Relaxed structures from a DFT study of these cases:
- the sublimation In2(OtBu)6(s) → In2(OtBu)6(g); molecular crystal, 1 formula unit per primitive cell, an ordered model of a disordered crystal
- the sublimation 1/2 In2(OtBu)6(s) → InC12H27O3(g); molecular crystal, 1 formula unit per primitive cell, an ordered model of a disordered crystal
- gaseous In2(OtBu)6 in the saturated vapor over solid In2(OtBu)6; molecular crystal, 1 formula unit per primitive cell, an ordered model of a disordered crystal
- gaseous InC12H27O3 in the saturated vapor over solid In2(OtBu)6; molecular crystal, 1 formula unit per primitive cell, an ordered model of a disordered crystal
- gaseous InC12H27O3, the monomer of In2(OtBu)6; 1 formula unit per primitive cell, an ordered model of a disordered crystal

They can include metastable forms, forms that only their symmetry keeps from distorting, and reference structures, such as a clean host or a free molecule. Many lattices were held, and may come from another functional.

The crystal (InC12H27O3), relaxed in rev-vdW-DF2 with the lattice free:
{"group": "P-1", "cell": {"a": 9.682, "b": 9.78, "c": 10.011, "alpha": 72.41, "beta": 69.27, "gamma": 61.16}, "sites": [["C", "2i", 0.0504, 0.3339, 0.8839], ["C", "2i", 0.0585, 0.038, 0.2578], ["C", "2i", 0.1092, 0.5246, 0.6644], ["C", "2i", 0.1422, 0.2612, 0.6382], ["C", "2i", 0.1581, 0.3499, 0.7305], ["C", "2i", 0.2421, 0.9544, 0.2454], ["C", "2i", 0.2973, 0.0601, 0.2797], ["C", "2i", 0.3359, 0.9125, 0.0931], ["C", "2i", 0.3503, 0.5999, 0.8571], ["C", "2i", 0.358, 0.4428, 0.2521], ["C", "2i", 0.4147, 0.8134, 0.6724], ["C", "2i", 0.4721, 0.635, 0.7211], ["H", "2i", 0.0088, 0.9356, 0.6316], ["H", "2i", 0.0157, 0.3082, 0.6308], ["H", "2i", 0.0174, 0.4177, 0.3456], ["H", "2i", 0.0191, 0.9619, 0.2331], ["H", "2i", 0.0281, 0.1498, 0.1811], ["H", "2i", 0.0715, 0.385, 0.955], ["H", "2i", 0.0795, 0.605, 0.1163], ["H", "2i", 0.0797, 0.2082, 0.9287], ["H", "2i", 0.1188, 0.5882, 0.7322], ["H", "2i", 0.1818, 0.1354, 0.6861], ["H", "2i", 0.1874, 0.5398, 0.5548], ["H", "2i", 0.2199, 0.2693, 0.5277], ["H", "2i", 0.2274, 0.6578, 0.8392], ["H", "2i", 0.2315, 0.0881, 0.3899], ["H", "2i", 0.2693, 0.419, 0.3498], ["H", "2i", 0.2733, 0.1721, 0.2026], ["H", "2i", 0.2944, 0.8378, 0.0686], ["H", "2i", 0.2959, 0.8646, 0.6467], ["H", "2i", 0.3165, 0.5721, 0.2229], ["H", "2i", 0.3178, 0.0192, 0.0095], ["H", "2i", 0.3464, 0.6439, 0.948], ["H", "2i", 0.3588, 0.3966, 0.164], ["H", "2i", 0.3846, 0.4715, 0.8889], ["H", "2i", 0.4013, 0.8711, 0.7581], ["H", "2i", 0.4295, 0.9998, 0.2718], ["H", "2i", 0.4681, 0.8477, 0.0856], ["H", "2i", 0.4969, 0.1589, 0.4242], ["In", "2i", 0.4921, 0.6676, 0.3817], ["O", "2i", 0.2664, 0.8123, 0.3512], ["O", "2i", 0.3229, 0.2734, 0.7461], ["O", "2i", 0.4769, 0.5692, 0.606]]}

A free molecule (24 C, 54 H, 2 In and 6 O atoms), relaxed in rev-vdW-DF2:
86
pbc="F F F"
H -0.36 -2.24 5.056
H -1.779 -2.915 4.2
H -1.313 -1.211 3.953
H 1.779 -1.995 1.923
H 1.758 -1.662 3.673
H 0.792 -0.659 2.572
H 1.094 -4.39 2.283
H -0.374 -4.778 3.22
H 1.079 -4.154 4.057
H -2.015 -4.035 -0.186
H -2.078 -3.969 -1.979
H -3.385 -4.762 -1.058
H -4.997 -3.266 0.36
H -4.728 -1.5 0.371
H -3.566 -2.601 1.183
H -4.842 -1.428 -2.164
H -5.101 -3.198 -2.24
H -3.745 -2.446 -3.134
H 0.36 2.24 -5.056
H 1.779 2.915 -4.2
H 1.313 1.211 -3.953
H -1.779 1.995 -1.923
H -1.758 1.662 -3.673
H -0.792 0.659 -2.572
H -1.094 4.39 -2.283
H 0.374 4.778 -3.22
H -1.079 4.154 -4.057
H 2.015 4.035 0.186
H 2.078 3.969 1.979
H 3.385 4.762 1.058
H 4.997 3.266 -0.36
H 4.728 1.5 -0.371
H 3.566 2.601 -1.183
H 4.842 1.428 2.164
H 5.101 3.198 2.24
H 3.745 2.446 3.134
H 2.309 -2.897 -0.017
H 2.259 -3.717 -1.602
H 0.757 -3.481 -0.675
H 3.415 -0.848 -0.962
H 2.73 -0.031 -2.404
H 3.487 -1.63 -2.568
H -0.292 -2.231 -2.703
H 1.222 -2.565 -3.599
H 0.612 -0.896 -3.458
H -2.309 2.897 0.017
H -2.259 3.717 1.602
H -0.757 3.481 0.675
H -3.415 0.848 0.962
H -2.73 0.031 2.404
H -3.487 1.63 2.568
H 0.292 2.231 2.703
H -1.222 2.565 3.599
H -0.612 0.896 3.458
O -0.864 -2.707 1.745
O -2.481 -1.483 -1.074
O 0.864 2.707 -1.745
O 2.481 1.483 1.074
O 0.776 -0.804 -0.732
O -0.776 0.804 0.732
C -0.923 -2.23 4.108
C 1.137 -1.689 2.763
C 0.474 -4.082 3.139
C -2.68 -3.915 -1.059
C -4.228 -2.479 0.308
C -4.337 -2.405 -2.207
C 0.923 2.23 -4.108
C -1.137 1.689 -2.763
C -0.474 4.082 -3.139
C 2.68 3.915 1.059
C 4.228 2.479 -0.308
C 4.337 2.405 2.207
C 1.723 -3.02 -0.939
C 2.868 -1.006 -1.905
C 0.718 -1.853 -2.926
C -1.723 3.02 0.939
C -2.868 1.006 1.905
C -0.718 1.853 2.926
C -0.042 -2.653 2.927
C -3.419 -2.573 -0.992
C 0.042 2.653 -2.927
C 3.419 2.573 0.992
C 1.52 -1.674 -1.636
C -1.52 1.674 1.636
In -1.039 -1.284 0.325
In 1.039 1.284 -0.325

A free molecule (24 C, 54 H, 2 In and 6 O atoms), relaxed in rev-vdW-DF2:
86
pbc="F F F"
H -0.613 -1.61 4.857
H 0.247 -3.151 5.141
H -1.455 -3.161 4.589
H 1.61 -1.83 1.839
H 2.094 -2.362 3.468
H 1.185 -0.842 3.258
H 0.438 -4.092 1.475
H -0.829 -4.617 2.618
H 0.89 -4.628 3.112
H -1.911 -4.483 -1.512
H -3.352 -5.007 -0.594
H -1.999 -4.225 0.259
H -4.94 -3.162 0.384
H -4.518 -1.448 0.108
H -3.526 -2.462 1.208
H -4.432 -1.839 -2.397
H -4.832 -3.57 -2.183
H -3.353 -3.09 -3.067
H -2.094 2.362 -3.468
H -1.185 0.842 -3.258
H -1.61 1.83 -1.839
H 0.829 4.617 -2.618
H -0.89 4.628 -3.112
H -0.438 4.092 -1.475
H 1.455 3.161 -4.589
H 0.613 1.61 -4.857
H -0.247 3.151 -5.141
H 1.999 4.225 -0.259
H 1.911 4.483 1.512
H 3.352 5.007 0.594
H 4.94 3.162 -0.384
H 4.518 1.448 -0.108
H 3.526 2.462 -1.208
H 3.353 3.09 3.067
H 4.432 1.839 2.397
H 4.832 3.57 2.183
H 2.139 -3.186 -0.176
H 2.083 -3.721 -1.879
H 0.565 -3.472 -0.992
H 3.524 -1.128 -0.796
H 2.953 -0.043 -2.109
H 3.535 -1.675 -2.499
H -0.283 -1.795 -2.727
H 1.204 -2.109 -3.677
H 0.783 -0.436 -3.215
H -2.139 3.186 0.176
H -2.083 3.721 1.879
H -0.565 3.472 0.992
H -3.535 1.675 2.499
H -3.524 1.128 0.796
H -2.953 0.043 2.109
H 0.283 1.795 2.727
H -1.204 2.109 3.677
H -0.783 0.436 3.215
O -1.092 -1.992 2.309
O -2.17 -1.864 -1.107
O 1.092 1.992 -2.309
O 2.17 1.864 1.107
O 0.927 -0.849 -0.524
O -0.927 0.849 0.524
C -0.488 -2.643 4.498
C 1.289 -1.875 2.893
C 0.128 -4.081 2.532
C -2.582 -4.223 -0.678
C -4.102 -2.456 0.265
C -4.01 -2.839 -2.221
C -1.289 1.875 -2.893
C -0.128 4.081 -2.532
C 0.488 2.643 -4.498
C 2.582 4.223 0.678
C 4.102 2.456 -0.265
C 4.01 2.839 2.221
C 1.591 -3.087 -1.125
C 2.98 -1.086 -1.752
C 0.763 -1.484 -2.883
C -1.591 3.087 1.125
C -2.98 1.086 1.752
C -0.763 1.484 2.883
C -0.031 -2.641 3.034
C -3.206 -2.844 -0.916
C 0.031 2.641 -3.034
C 3.206 2.844 0.916
C 1.562 -1.631 -1.588
C -1.562 1.631 1.588
In -0.951 -1.309 0.407
In 0.951 1.309 -0.407

A free molecule (12 C, 27 H, 1 In and 3 O atoms), relaxed in rev-vdW-DF2:
43
pbc="F F F"
H 2.94 0.979 -3.145
H 1.762 2.117 -2.432
H 1.353 0.379 -2.61
H 3.58 -0.811 0.164
H 4.05 -0.809 -1.56
H 2.412 -1.328 -1.098
H 4.217 1.637 0.375
H 3.465 2.847 -0.698
H 4.68 1.709 -1.351
H 0.926 1.042 2.617
H -0.1 0.015 3.673
H 0.146 1.743 4.054
H -0.964 3.531 2.469
H -1.918 2.943 1.077
H -0.134 2.748 1.104
H -3.37 1.544 2.62
H -2.436 2.077 4.05
H -2.618 0.334 3.693
H -1.749 -2.273 0.75
H -2.531 -3.616 -0.116
H -0.753 -3.596 0.057
H -2.808 -0.567 -0.762
H -2.571 -0.668 -2.539
H -3.641 -1.827 -1.701
H -0.472 -3.786 -2.458
H -2.244 -3.786 -2.699
H -1.223 -2.576 -3.532
O 1.701 1.075 0.021
O -1.424 0.341 1.382
O -0.278 -1.416 -1.403
In 0 0 0
C 2.161 1.093 -2.374
C 3.222 -0.616 -0.859
C 3.843 1.816 -0.644
C 0.011 1.018 3.235
C -1.05 2.728 1.72
C -2.489 1.329 3.243
C -1.641 -2.966 -0.103
C -2.702 -1.257 -1.618
C -1.354 -3.145 -2.6
C 2.721 0.827 -0.974
C -1.219 1.36 2.388
C -1.502 -2.186 -1.414
